Relaxed structures from a DFT study of interstitial H at the coherent twin boundary on (111) in GaSb (F-43m)

They can include metastable forms and reference structures, such as a clean host or a free molecule. Learned potentials proposed many of the starting structures, and made any amorphous part.

A guest at one site (Ga120HSb120, charge +1), relaxed in r2SCAN:
241
Lattice="13.009 -7.5107 0 0 15.0215 0 0 0 35.4334" pbc="T T T"
H -0.001 0.001 1.294
Sb 6.505 -3.753 2.643
Sb 10.826 -3.747 2.642
Sb 4.351 0.012 2.642
Sb 8.674 0.002 2.643
Sb 10.844 3.741 2.642
Sb 2.185 3.764 2.642
Sb 6.507 3.758 2.643
Sb 0.001 7.512 2.643
Sb 4.338 7.513 2.643
Sb 8.66 7.523 2.642
Sb 2.168 11.251 2.642
Sb 0.001 0.002 3.062
Ga 8.667 -5.001 3.546
Ga 6.514 -1.253 3.537
Ga 10.842 -1.241 3.537
Ga 4.345 2.51 3.546
Ga 8.668 2.502 3.537
Ga 2.171 6.269 3.537
Ga 6.499 6.257 3.537
Ga 0.002 10.008 3.546
Ga 4.345 10.012 3.537
Ga 2.266 -1.305 3.597
Ga 0.002 2.617 3.596
Ga 10.747 6.206 3.598
Sb 8.669 -5.003 6.194
Sb 2.186 -1.26 6.237
Sb 6.507 -1.25 6.188
Sb 10.841 -1.248 6.188
Sb 0.001 2.526 6.237
Sb 4.342 2.508 6.194
Sb 8.673 2.504 6.188
Sb 2.17 6.262 6.188
Sb 6.503 6.261 6.188
Sb 10.824 6.251 6.238
Sb 0.001 10.011 6.194
Sb 4.338 10.015 6.188
Ga 10.832 -6.251 7.093
Ga 4.361 -2.515 7.105
Ga 8.675 -2.498 7.083
Ga 2.18 1.26 7.093
Ga 6.509 1.251 7.083
Ga 10.839 1.253 7.083
Ga 0.001 5.036 7.105
Ga 4.337 5.013 7.083
Ga 8.651 4.996 7.105
Ga 2.173 8.764 7.082
Ga 6.503 8.762 7.083
Ga 0.002 12.508 7.093
Sb 10.84 -6.257 9.758
Sb 4.343 -2.506 9.766
Sb 8.674 -2.501 9.75
Sb 2.17 1.254 9.758
Sb 6.504 1.252 9.75
Sb 10.84 1.255 9.751
Sb 0 5.017 9.767
Sb 4.335 5.009 9.75
Sb 8.666 5.005 9.767
Sb 2.17 8.765 9.75
Sb 6.505 8.763 9.751
Sb 0 12.518 9.758
Ga 8.67 -5.004 10.64
Ga 2.17 -1.252 10.642
Ga 6.509 -1.249 10.644
Ga 10.836 -1.246 10.644
Ga 0 2.508 10.642
Ga 4.339 2.507 10.64
Ga 8.671 2.5 10.644
Ga 2.172 6.264 10.644
Ga 6.499 6.262 10.644
Ga 10.838 6.259 10.642
Ga 0 10.013 10.64
Ga 4.337 10.01 10.644
Sb 8.673 -5.004 13.288
Sb 2.17 -1.25 13.289
Sb 6.507 -1.249 13.291
Sb 10.84 -1.248 13.291
Sb 0.001 2.507 13.289
Sb 4.338 2.506 13.288
Sb 8.673 2.504 13.291
Sb 2.171 6.263 13.291
Sb 6.504 6.262 13.291
Sb 10.841 6.261 13.289
Sb 0.001 10.016 13.288
Sb 4.338 10.015 13.291
Ga 6.505 -3.753 14.17
Ga 10.841 -3.753 14.169
Ga 0 0.002 14.169
Ga 4.337 0.002 14.169
Ga 8.673 0.002 14.176
Ga 2.169 3.758 14.169
Ga 6.505 3.758 14.17
Ga 10.841 3.757 14.169
Ga 0 7.512 14.17
Ga 4.337 7.513 14.176
Ga 8.672 7.513 14.169
Ga 2.169 11.267 14.169
Sb 6.505 -3.753 16.822
Sb 10.842 -3.753 16.821
Sb 0.001 0.002 16.821
Sb 4.337 0.002 16.821
Sb 8.673 0.002 16.825
Sb 2.169 3.758 16.821
Sb 6.505 3.758 16.822
Sb 10.842 3.758 16.821
Sb 0.001 7.513 16.822
Sb 4.337 7.513 16.825
Sb 8.674 7.513 16.821
Sb 2.169 11.268 16.821
Ga 10.841 -6.257 17.702
Ga 4.336 -2.501 17.702
Ga 8.673 -2.502 17.703
Ga 2.169 1.254 17.702
Ga 6.504 1.254 17.703
Ga 10.842 1.254 17.703
Ga 0 5.009 17.702
Ga 4.337 5.008 17.703
Ga 8.673 5.009 17.702
Ga 2.168 8.765 17.703
Ga 6.505 8.765 17.703
Ga 0 12.52 17.702
Sb 10.842 -6.257 20.355
Sb 4.337 -2.501 20.355
Sb 8.673 -2.502 20.355
Sb 2.169 1.254 20.355
Sb 6.505 1.254 20.355
Sb 10.842 1.254 20.355
Sb 0.001 5.009 20.355
Sb 4.337 5.009 20.355
Sb 8.674 5.009 20.355
Sb 2.168 8.765 20.355
Sb 6.506 8.765 20.355
Sb 0.001 12.52 20.355
Ga 8.673 -5.005 21.235
Ga 2.168 -1.25 21.234
Ga 6.505 -1.25 21.233
Ga 10.841 -1.25 21.233
Ga 0 2.505 21.234
Ga 4.336 2.505 21.235
Ga 8.673 2.505 21.233
Ga 2.169 6.261 21.233
Ga 6.505 6.261 21.233
Ga 10.841 6.261 21.234
Ga 0 10.016 21.235
Ga 4.336 10.016 21.233
Sb 8.673 -5.005 23.888
Sb 2.169 -1.25 23.887
Sb 6.506 -1.249 23.886
Sb 10.841 -1.25 23.886
Sb 0.001 2.506 23.887
Sb 4.338 2.506 23.888
Sb 8.674 2.505 23.886
Sb 2.17 6.261 23.886
Sb 6.505 6.262 23.886
Sb 10.842 6.261 23.887
Sb 0.001 10.016 23.888
Sb 4.337 10.016 23.886
Ga 6.503 -3.753 24.768
Ga 10.841 -3.753 24.77
Ga 0 0.002 24.77
Ga 4.337 0.002 24.77
Ga 8.673 0.002 24.771
Ga 2.169 3.758 24.77
Ga 6.507 3.758 24.768
Ga 10.841 3.757 24.77
Ga 0 7.51 24.768
Ga 4.337 7.512 24.771
Ga 8.672 7.512 24.77
Ga 2.169 11.267 24.77
Sb 10.841 -3.751 27.443
Sb 6.501 -3.75 27.441
Sb 0.002 0.002 27.444
Sb 4.34 0.003 27.443
Sb 8.675 0.002 27.445
Sb 2.171 3.76 27.443
Sb 6.512 3.761 27.44
Sb 10.842 3.756 27.443
Sb 0.002 7.507 27.441
Sb 4.338 7.513 27.445
Sb 8.672 7.513 27.443
Sb 2.171 11.266 27.443
Ga 8.67 -5.001 28.315
Ga 2.172 -1.25 28.321
Ga 6.508 -1.248 28.33
Ga 10.842 -1.249 28.33
Ga 0.002 2.508 28.321
Ga 4.344 2.51 28.315
Ga 8.675 2.505 28.33
Ga 2.172 6.262 28.33
Ga 6.506 6.262 28.33
Ga 10.842 6.261 28.321
Ga 0.003 10.011 28.315
Ga 4.339 10.016 28.33
Sb 8.657 -4.995 30.967
Sb 2.175 -1.253 30.976
Sb 6.508 -1.249 30.985
Sb 10.84 -1.248 30.985
Sb 0.001 2.511 30.976
Sb 4.355 2.516 30.967
Sb 8.674 2.503 30.985
Sb 2.171 6.262 30.985
Sb 6.504 6.262 30.985
Sb 10.837 6.258 30.976
Sb 0.001 9.997 30.967
Sb 4.338 10.014 30.985
Ga 10.826 -6.247 31.818
Ga 2.187 1.264 31.818
Ga 0.002 12.501 31.818
Ga 4.343 -2.504 31.86
Ga 8.676 -2.499 31.87
Ga 6.507 1.252 31.87
Ga 10.84 1.254 31.87
Ga 0.002 5.015 31.86
Ga 4.337 5.012 31.87
Ga 8.67 5.007 31.86
Ga 2.172 8.765 31.87
Ga 6.505 8.763 31.87
Sb 10.778 -6.22 34.482
Sb 4.351 -2.509 34.519
Sb 8.673 -2.5 34.529
Sb 2.233 1.29 34.481
Sb 6.507 1.253 34.529
Sb 10.84 1.252 34.529
Sb 0.001 5.025 34.519
Sb 4.338 5.011 34.529
Sb 8.661 5.001 34.519
Sb 2.171 8.763 34.529
Sb 6.504 8.764 34.529
Sb 0.001 12.446 34.482
Ga 0.002 0.002 34.939
Ga 6.515 -3.759 35.423
Ga 10.853 -3.727 35.419
Ga 4.356 -0.02 35.419
Ga 8.674 0.002 35.421
Ga 2.159 3.784 35.419
Ga 6.497 3.752 35.423
Ga 10.815 3.753 35.419
Ga 0.002 7.524 35.423
Ga 4.338 7.513 35.421
Ga 8.657 7.491 35.419
Ga 2.198 11.264 35.419

A guest at one site (Ga120HSb120, charge +1), relaxed in r2SCAN:
241
Lattice="13.009 -7.5107 0 0 15.0215 0 0 0 35.4334" pbc="T T T"
Sb 6.508 -3.754 2.635
Sb 10.844 -3.754 2.636
Sb 0.003 0.001 2.636
Sb 4.339 0.002 2.636
Sb 8.677 0.002 2.635
Sb 2.171 3.757 2.636
Sb 6.508 3.757 2.636
Sb 10.844 3.757 2.636
Sb 0.003 7.512 2.636
Sb 4.34 7.511 2.635
Sb 8.676 7.512 2.636
Sb 2.171 11.268 2.636
Ga 8.677 -5.006 3.515
Ga 2.172 -1.25 3.516
Ga 6.51 -1.249 3.513
Ga 10.845 -1.25 3.515
Ga 0.004 2.505 3.515
Ga 4.34 2.505 3.516
Ga 8.677 2.505 3.515
Ga 2.172 6.261 3.515
Ga 6.508 6.26 3.515
Ga 10.845 6.261 3.515
Ga 0.004 10.016 3.516
Ga 4.34 10.015 3.513
Sb 8.677 -5.007 6.17
Sb 2.173 -1.252 6.171
Sb 6.512 -1.25 6.167
Sb 10.846 -1.251 6.169
Sb 0.005 2.504 6.17
Sb 4.341 2.504 6.17
Sb 8.678 2.503 6.17
Sb 2.173 6.259 6.17
Sb 6.509 6.259 6.169
Sb 10.846 6.259 6.17
Sb 0.005 10.014 6.17
Sb 4.341 10.012 6.167
Ga 4.346 -2.505 7.044
Ga 10.846 -6.258 7.053
Ga 8.679 -2.503 7.052
Ga 2.174 1.253 7.053
Ga 6.51 1.253 7.054
Ga 10.846 1.252 7.054
Ga 0.006 5.008 7.052
Ga 4.342 5.008 7.054
Ga 8.678 5.007 7.052
Ga 2.173 8.763 7.054
Ga 6.51 8.762 7.052
Ga 0.005 12.518 7.053
Sb 10.845 -6.259 9.729
Sb 4.354 -2.511 9.717
Sb 8.68 -2.503 9.727
Sb 2.175 1.253 9.729
Sb 6.511 1.251 9.729
Sb 10.846 1.25 9.729
Sb 0.006 5.008 9.728
Sb 4.342 5.007 9.729
Sb 8.677 5.004 9.728
Sb 2.174 8.761 9.729
Sb 6.509 8.759 9.727
Sb 0.005 12.515 9.729
Ga 8.675 -5.007 10.606
Ga 2.186 -1.26 10.583
Ga 6.512 -1.253 10.612
Ga 10.847 -1.253 10.613
Ga 0.003 2.504 10.607
Ga 4.343 2.503 10.613
Ga 8.678 2.501 10.614
Ga 2.174 6.257 10.614
Ga 6.51 6.257 10.613
Ga 10.843 6.258 10.607
Ga 0.005 10.011 10.613
Ga 4.342 10.011 10.612
Sb 2.211 -1.273 13.237
Sb 8.666 -5 13.262
Sb 6.516 -1.252 13.267
Sb 10.85 -1.251 13.269
Sb 0.011 2.519 13.267
Sb 4.348 2.505 13.268
Sb 8.678 2.501 13.269
Sb 10.835 6.246 13.266
Sb 2.176 6.26 13.269
Sb 6.51 6.255 13.269
Sb 0.007 10.007 13.268
Sb 4.345 10.009 13.267
Ga 0.025 -0.012 14.033
Ga 10.833 -3.76 14.135
Ga 4.354 0.005 14.149
Ga 8.674 7.523 14.135
Ga 2.175 11.251 14.149
Ga 6.501 -3.751 14.158
Ga 8.68 -0.002 14.155
Ga 10.849 3.742 14.151
Ga 2.185 3.758 14.151
Ga 6.515 3.754 14.158
Ga 0.008 7.505 14.158
Ga 4.343 7.508 14.155
Sb 0.343 -0.195 16.677
Sb 6.503 -3.752 16.814
Sb 10.826 -3.672 16.798
Sb 4.388 -0.007 16.809
Sb 8.679 0.021 16.811
Sb 10.832 3.749 16.808
Sb 2.172 3.77 16.808
Sb 6.506 3.759 16.814
Sb 0 7.511 16.814
Sb 4.324 7.499 16.811
Sb 8.596 7.486 16.798
Sb 2.202 11.229 16.809
H 11.907 -6.875 17.266
Ga 4.343 -2.505 17.717
Ga 8.641 -2.465 17.719
Ga 10.847 1.249 17.716
Ga 2.281 1.297 17.739
Ga 6.529 1.267 17.717
Ga 0.015 5.019 17.729
Ga 4.343 5.007 17.716
Ga 8.671 4.992 17.729
Ga 2.17 8.737 17.717
Ga 6.457 8.774 17.719
Ga 0.019 12.401 17.739
Ga 10.452 -6.032 17.869
Sb 10.82 -6.244 20.45
Sb 4.338 -2.502 20.367
Sb 8.665 -2.491 20.37
Sb 13.006 -2.485 20.374
Sb 2.168 1.252 20.38
Sb 6.499 1.257 20.368
Sb 10.835 1.258 20.366
Sb 4.331 5.012 20.366
Sb 8.657 5.005 20.374
Sb 2.163 8.768 20.368
Sb 6.492 8.767 20.37
Sb 0.002 12.522 20.379
Ga 8.631 -4.981 21.289
Ga 2.175 -1.254 21.26
Ga 6.497 -1.243 21.26
Ga 10.832 -1.241 21.26
Ga 0.011 2.531 21.259
Ga 4.337 2.514 21.261
Ga 8.666 2.501 21.261
Ga 13.002 2.501 21.261
Ga 10.824 6.239 21.258
Ga 2.17 6.269 21.261
Ga 6.493 6.265 21.26
Ga 4.326 10.019 21.26
Sb 8.658 -4.996 23.929
Sb 13.007 -5.002 23.907
Sb 2.167 -1.248 23.908
Sb 6.5 -1.245 23.908
Sb 10.837 -1.245 23.908
Sb 4.333 2.509 23.908
Sb 8.669 2.507 23.908
Sb 13.005 2.508 23.908
Sb 2.165 6.265 23.908
Sb 6.499 6.263 23.907
Sb 10.838 6.263 23.907
Sb 4.331 10.019 23.908
Ga 13.007 -7.507 24.794
Ga 6.489 -3.744 24.807
Ga 10.838 -3.748 24.796
Ga 4.333 0.006 24.797
Ga 8.668 0.004 24.799
Ga 13.005 0.004 24.797
Ga 2.166 3.762 24.797
Ga 6.501 3.76 24.797
Ga 10.836 3.757 24.797
Ga 4.332 7.516 24.799
Ga 8.666 7.513 24.796
Ga 2.163 11.269 24.797
Sb 13.007 -7.506 27.462
Sb 10.84 -3.75 27.464
Sb 6.5 -3.749 27.472
Sb 4.334 0.005 27.465
Sb 8.671 0.004 27.466
Sb 13.007 0.005 27.464
Sb 2.166 3.76 27.465
Sb 6.503 3.76 27.464
Sb 10.839 3.76 27.465
Sb 4.335 7.516 27.466
Sb 8.671 7.515 27.464
Sb 2.166 11.271 27.465
Ga 8.672 -5.002 28.35
Ga 2.167 -1.246 28.351
Ga 6.503 -1.244 28.354
Ga 10.84 -1.246 28.352
Ga -0.001 2.508 28.351
Ga 4.335 2.509 28.351
Ga 8.671 2.509 28.351
Ga 2.167 6.264 28.351
Ga 6.503 6.264 28.352
Ga 10.84 6.264 28.351
Ga -0.001 10.019 28.351
Ga 4.333 10.019 28.354
Sb 8.672 -5.004 30.999
Sb 2.167 -1.248 31
Sb 6.503 -1.247 31.002
Sb 10.84 -1.248 31
Sb -0.001 2.507 31
Sb 4.336 2.507 31
Sb 8.672 2.507 31
Sb 2.167 6.262 31
Sb 6.504 6.262 31
Sb 10.84 6.263 31
Sb -0.001 10.018 31
Sb 4.335 10.018 31.002
Ga 10.841 -6.255 31.881
Ga 4.336 -2.5 31.882
Ga 8.673 -2.5 31.881
Ga 2.168 1.256 31.881
Ga 6.504 1.257 31.882
Ga 10.841 1.256 31.881
Ga 0 5.011 31.881
Ga 4.336 5.011 31.881
Ga 8.673 5.011 31.881
Ga 2.167 8.766 31.882
Ga 6.505 8.766 31.881
Ga 0 12.522 31.881
Sb 10.842 -6.256 34.534
Sb 4.337 -2.501 34.535
Sb 8.674 -2.501 34.534
Sb 2.169 1.254 34.534
Sb 6.506 1.255 34.535
Sb 10.842 1.255 34.534
Sb 0.001 5.01 34.534
Sb 4.338 5.009 34.534
Sb 8.674 5.01 34.534
Sb 2.169 8.765 34.535
Sb 6.506 8.765 34.534
Sb 0.001 12.521 34.534
Ga 6.507 -3.753 35.415
Ga 10.843 -3.753 35.415
Ga 0.002 0.003 35.415
Ga 4.338 0.003 35.415
Ga 8.675 0.003 35.414
Ga 2.17 3.758 35.415
Ga 6.507 3.758 35.415
Ga 10.843 3.758 35.415
Ga 0.002 7.513 35.415
Ga 4.338 7.513 35.414
Ga 8.675 7.513 35.415
Ga 2.17 11.269 35.415

A guest at one site (Ga120HSb120, charge +1), relaxed in r2SCAN:
241
Lattice="13.009 -7.5107 0 0 15.0215 0 0 0 35.4334" pbc="T T T"
Sb 0.343 0.2 2.501
Sb 6.508 -3.754 2.637
Sb 10.834 -3.743 2.632
Sb 4.388 0.012 2.632
Sb 8.679 -0.016 2.635
Sb 10.828 3.677 2.621
Sb 2.205 3.798 2.631
Sb 6.505 3.757 2.638
Sb 0 7.515 2.637
Sb 4.324 7.527 2.635
Sb 8.596 7.541 2.621
Sb 2.174 11.256 2.631
H 11.907 6.879 3.087
Ga 6.53 -1.262 3.54
Ga 10.847 -1.243 3.539
Ga 4.346 2.51 3.54
Ga 8.644 2.47 3.541
Ga 2.17 6.29 3.54
Ga 6.458 6.253 3.541
Ga 4.346 10.019 3.539
Ga 8.674 -4.987 3.553
Ga 2.283 -1.293 3.562
Ga 0.022 2.627 3.561
Ga 0.018 10.007 3.552
Ga 10.451 6.036 3.691
Sb 6.5 -1.253 6.188
Sb 10.835 -1.254 6.188
Sb 2.168 -1.249 6.2
Sb 0.002 2.504 6.2
Sb 4.337 2.505 6.188
Sb 8.665 2.496 6.191
Sb 13.005 2.488 6.195
Sb 2.163 6.257 6.188
Sb 6.493 6.258 6.191
Sb 4.331 10.013 6.188
Sb 8.656 10.02 6.195
Sb 10.821 6.249 6.269
Ga 10.825 -6.234 7.083
Ga 8.667 -2.497 7.087
Ga 13.003 -2.497 7.087
Ga 6.499 1.246 7.085
Ga 10.832 1.245 7.087
Ga 2.176 1.258 7.086
Ga 4.328 5.007 7.085
Ga 8.634 4.986 7.115
Ga 2.17 8.756 7.087
Ga 6.493 8.76 7.087
Ga 0.012 12.494 7.083
Ga 4.338 12.511 7.086
Sb 8.668 -2.504 9.753
Sb 13.004 -2.503 9.753
Sb 6.498 1.248 9.752
Sb 2.164 1.251 9.752
Sb 10.836 1.25 9.753
Sb 4.328 5.005 9.752
Sb 8.657 5 9.774
Sb 13.006 5.006 9.751
Sb 2.165 8.761 9.753
Sb 6.499 8.761 9.753
Sb 10.837 8.763 9.75
Sb 4.333 12.516 9.753
Ga 13.005 -5.007 10.64
Ga 6.499 -1.254 10.642
Ga 10.835 -1.253 10.642
Ga 4.332 2.503 10.641
Ga 8.665 2.492 10.648
Ga 13.004 2.501 10.64
Ga 2.162 6.258 10.642
Ga 6.489 6.26 10.648
Ga 10.834 6.257 10.636
Ga 4.331 10.013 10.642
Ga 8.667 10.014 10.64
Ga 2.165 13.768 10.64
Sb 13.006 -5.007 13.288
Sb 6.502 -1.252 13.289
Sb 10.838 -1.252 13.289
Sb 4.333 2.503 13.289
Sb 8.669 2.501 13.294
Sb 13.006 2.504 13.288
Sb 2.165 6.259 13.289
Sb 6.499 6.259 13.294
Sb 10.838 6.259 13.285
Sb 4.334 10.014 13.289
Sb 8.67 10.014 13.288
Sb 2.165 13.77 13.288
Ga 10.838 -3.756 14.17
Ga 4.333 0 14.171
Ga 8.669 -0.003 14.174
Ga 13.006 0 14.171
Ga 2.165 3.755 14.171
Ga 6.5 3.754 14.173
Ga 10.838 3.755 14.17
Ga 4.331 7.512 14.174
Ga 8.67 7.51 14.17
Ga 13.006 7.511 14.17
Ga 2.165 11.266 14.171
Ga 6.502 11.266 14.171
Sb 13.008 -7.51 16.822
Sb 6.504 -3.755 16.822
Sb 10.84 -3.755 16.822
Sb 4.335 0.001 16.822
Sb 8.671 0 16.825
Sb 13.008 0.001 16.822
Sb 2.167 3.756 16.822
Sb 6.503 3.756 16.824
Sb 10.84 3.757 16.821
Sb 4.334 7.512 16.825
Sb 8.672 7.511 16.822
Sb 2.167 11.267 16.822
Ga 10.839 -6.258 17.704
Ga 4.335 -2.503 17.704
Ga 8.671 -2.504 17.705
Ga 13.007 -2.503 17.704
Ga 2.166 1.252 17.704
Ga 6.502 1.252 17.705
Ga 10.839 1.253 17.704
Ga 4.334 5.008 17.705
Ga 8.671 5.008 17.704
Ga 13.007 5.008 17.704
Ga 2.166 8.764 17.705
Ga 6.503 8.763 17.704
Sb 10.841 -6.257 20.357
Sb 4.337 -2.502 20.357
Sb 8.673 -2.502 20.358
Sb 2.168 1.253 20.357
Sb 6.505 1.253 20.358
Sb 10.841 1.254 20.357
Sb 0 5.009 20.357
Sb 4.336 5.009 20.358
Sb 8.673 5.009 20.357
Sb 2.168 8.765 20.358
Sb 6.505 8.765 20.357
Sb 0 12.52 20.357
Ga 8.673 -5.006 21.238
Ga 2.168 -1.25 21.238
Ga 6.504 -1.251 21.238
Ga 10.841 -1.25 21.237
Ga 0 2.505 21.238
Ga 4.336 2.505 21.238
Ga 8.673 2.505 21.237
Ga 2.168 6.261 21.238
Ga 6.505 6.261 21.237
Ga 10.841 6.261 21.238
Ga 0 10.016 21.238
Ga 4.336 10.016 21.237
Sb 8.675 -5.004 23.891
Sb 2.17 -1.249 23.89
Sb 6.507 -1.249 23.89
Sb 10.843 -1.249 23.89
Sb 0.002 2.506 23.89
Sb 4.339 2.506 23.891
Sb 8.676 2.506 23.889
Sb 2.17 6.262 23.89
Sb 6.507 6.263 23.889
Sb 10.843 6.262 23.891
Sb 0.002 10.017 23.891
Sb 4.339 10.017 23.89
Ga 6.506 -3.753 24.775
Ga 10.843 -3.753 24.774
Ga 0.002 0.003 24.775
Ga 4.338 0.002 24.774
Ga 8.674 0.002 24.774
Ga 2.17 3.758 24.775
Ga 6.508 3.759 24.771
Ga 10.843 3.758 24.775
Ga 0.002 7.513 24.775
Ga 4.338 7.513 24.774
Ga 8.675 7.513 24.775
Ga 2.17 11.268 24.774
Sb 6.509 -3.751 27.448
Sb 10.845 -3.75 27.448
Sb 0.005 0.004 27.449
Sb 4.342 0.004 27.448
Sb 8.678 0.004 27.448
Sb 2.173 3.76 27.448
Sb 6.513 3.762 27.443
Sb 10.846 3.759 27.448
Sb 0.005 7.515 27.448
Sb 4.341 7.515 27.448
Sb 8.678 7.515 27.448
Sb 2.174 11.27 27.448
Ga 8.678 -5.002 28.331
Ga 2.174 -1.248 28.331
Ga 6.511 -1.247 28.332
Ga 10.847 -1.247 28.332
Ga 0.005 2.509 28.331
Ga 4.346 2.51 28.322
Ga 8.679 2.508 28.33
Ga 2.174 6.264 28.332
Ga 6.51 6.264 28.329
Ga 10.847 6.264 28.33
Ga 0.006 10.019 28.33
Ga 4.342 10.018 28.332
Sb 8.677 -5.001 30.985
Sb 2.176 -1.249 30.985
Sb 6.511 -1.248 30.986
Sb 10.846 -1.247 30.986
Sb 0.005 2.51 30.985
Sb 4.353 2.515 30.974
Sb 8.68 2.506 30.984
Sb 2.174 6.264 30.986
Sb 6.51 6.266 30.983
Sb 10.845 6.263 30.986
Sb 0.006 10.017 30.985
Sb 4.342 10.018 30.986
Ga 2.186 1.264 31.836
Ga 10.845 -6.254 31.859
Ga 4.345 -2.5 31.865
Ga 8.679 -2.498 31.866
Ga 6.513 1.256 31.864
Ga 10.848 1.257 31.865
Ga 0.006 5.014 31.866
Ga 4.344 5.014 31.864
Ga 8.676 5.01 31.858
Ga 2.175 8.767 31.866
Ga 6.511 8.768 31.865
Ga 0.005 12.521 31.86
Sb 10.835 -6.242 34.522
Sb 4.348 -2.502 34.524
Sb 8.678 -2.496 34.524
Sb 2.21 1.277 34.493
Sb 6.515 1.256 34.522
Sb 10.849 1.255 34.524
Sb 0.006 5.018 34.524
Sb 4.345 5.017 34.522
Sb 8.665 5.004 34.518
Sb 2.175 8.765 34.524
Sb 6.51 8.77 34.525
Sb 0.01 12.507 34.522
Ga 0.026 0.016 35.291
Ga 6.516 -3.751 35.414
Ga 10.849 -3.739 35.408
Ga 4.355 -0.001 35.406
Ga 8.681 0.006 35.411
Ga 2.176 3.774 35.405
Ga 6.501 3.755 35.415
Ga 10.834 3.764 35.391
Ga 0.008 7.52 35.414
Ga 4.344 7.517 35.412
Ga 8.675 7.502 35.391
Ga 2.186 11.267 35.408
